Relaxed structures: Im-3m Na(110) on P21/m Nb2Se3(10-1)

8 cells of Na(110) on 3 of Nb2Se3(10-1), with [1-1-2] along [010]; the film is strained by +3.1% and +1.1% in the plane and −1.5% along its normal. The learned potential PET-MAD placed the film on the substrate, for up to three pairs of terminations. DFT then relaxed up to 6 Å on each side of the interface, with the rest of the substrate held and the rest of the film rigid, and the same atoms of each slab alone.

The interface (Na32Nb24Se36), relaxed in r2SCAN+rVV10:
92
Lattice="-10.3585 0 0 -3.4528 -9.9641 0 0 0 33.6" pbc="T T F"
Se -11.221 -3.519 6.551
Se -7.769 -3.519 6.551
Se -4.316 -3.519 6.551
Se -9.49 -0.24 6.688
Se -6.037 -0.24 6.688
Se -2.584 -0.24 6.688
Se -9.49 -6.506 7.049
Se -6.037 -6.506 7.049
Se -2.584 -6.506 7.049
Nb -11.216 -8.343 7.518
Nb -7.763 -8.343 7.518
Nb -4.31 -8.343 7.518
Nb -7.767 -1.645 8.262
Nb -4.314 -1.645 8.262
Nb -0.861 -1.645 8.262
Nb -9.496 -4.06 8.393
Nb -6.044 -4.06 8.393
Nb -2.591 -4.06 8.393
Nb -9.493 -7.306 9.563
Nb -6.04 -7.306 9.563
Nb -2.587 -7.306 9.563
Se -11.219 -9.197 9.855
Se -7.766 -9.197 9.855
Se -4.313 -9.197 9.855
Se -9.493 -2.169 10.062
Se -6.04 -2.169 10.062
Se -2.587 -2.169 10.062
Se -11.217 -5.3 10.209
Se -7.764 -5.3 10.209
Se -4.311 -5.3 10.209
Se -9.493 -7.444 12.546
Se -2.592 -7.445 12.549
Se -6.044 -7.443 12.565
Se -7.768 -0.643 12.635
Se -4.323 -0.631 12.639
Se -0.868 -0.627 12.626
Se -9.492 -3.531 12.837
Se -2.597 -3.532 12.845
Se -6.041 -3.541 12.863
Nb -11.223 -5.421 13.142
Nb -7.774 -5.427 13.173
Nb -4.312 -5.43 13.182
Nb -11.219 -8.722 14.319
Nb -7.779 -8.72 14.336
Nb -4.324 -8.722 14.332
Nb -9.506 -1.165 14.41
Nb -6.041 -1.172 14.422
Nb -2.583 -1.173 14.411
Nb -9.523 -4.429 15.187
Nb -6.04 -4.435 15.218
Nb -2.565 -4.435 15.196
Se -11.218 -6.273 15.637
Se -7.78 -6.252 15.713
Se -4.306 -6.262 15.731
Se -11.213 -2.549 16.041
Se -7.77 -2.559 16.061
Se -4.306 -2.569 16.072
Se -12.947 -9.255 16.184
Se -9.514 -9.258 16.197
Se -6.054 -9.288 16.193
Na -7.792 -7.986 18.099
Na -11.297 -7.701 18.057
Na -9.444 -1.413 18.116
Na -4.387 -8.137 18.153
Na -2.513 -1.549 18.172
Na -5.969 -1.394 18.163
Na -4.333 -4.742 18.345
Na -7.974 -4.583 18.292
Na -10.499 -4.794 20.973
Na -6.819 -6.097 21.235
Na -6.928 -9.736 21.258
Na -10.327 -8.674 21.294
Na -3.35 -7.138 21.326
Na -7.076 -2.438 21.302
Na -3.572 -3.346 21.39
Na -10.467 -0.921 21.358
Na -12.133 -9.737 24.157
Na -5.228 -8.491 24.157
Na -8.68 -7.245 24.157
Na -12.133 -6 24.157
Na -5.228 -4.755 24.157
Na -8.68 -3.509 24.157
Na -1.775 -2.264 24.157
Na -5.228 -1.018 24.157
Na -6.954 -9.732 27.068
Na -10.407 -8.487 27.068
Na -3.501 -7.242 27.068
Na -6.954 -5.996 27.068
Na -10.407 -4.75 27.068
Na -3.501 -3.505 27.068
Na -6.954 -2.26 27.068
Na -10.407 -1.014 27.068

The strained slab of Im-3m Na(110) alone (Na32), relaxed in r2SCAN+rVV10:
32
Lattice="-10.3585 0 0 -3.4528 -9.9641 0 0 0 22.4" pbc="T T F"
Na -12.15 -9.752 6.85
Na -5.25 -8.501 6.86
Na -8.705 -7.253 6.853
Na -12.155 -6.01 6.852
Na -5.253 -4.762 6.853
Na -8.686 -3.521 6.86
Na -1.783 -2.273 6.858
Na -5.24 -1.028 6.859
Na -6.977 -9.744 9.729
Na -10.434 -8.495 9.718
Na -3.518 -7.263 9.725
Na -6.974 -6.01 9.72
Na -10.425 -4.768 9.717
Na -3.522 -3.519 9.715
Na -6.967 -2.276 9.725
Na -10.418 -1.028 9.724
Na -12.151 -9.741 12.638
Na -5.245 -8.495 12.638
Na -8.698 -7.25 12.638
Na -12.151 -6.004 12.638
Na -5.245 -4.759 12.638
Na -8.698 -3.513 12.638
Na -1.792 -2.268 12.638
Na -5.245 -1.022 12.638
Na -6.971 -9.737 15.55
Na -10.424 -8.491 15.55
Na -3.518 -7.246 15.55
Na -6.971 -6 15.55
Na -10.424 -4.755 15.55
Na -3.518 -3.509 15.55
Na -6.971 -2.264 15.55
Na -10.424 -1.018 15.55
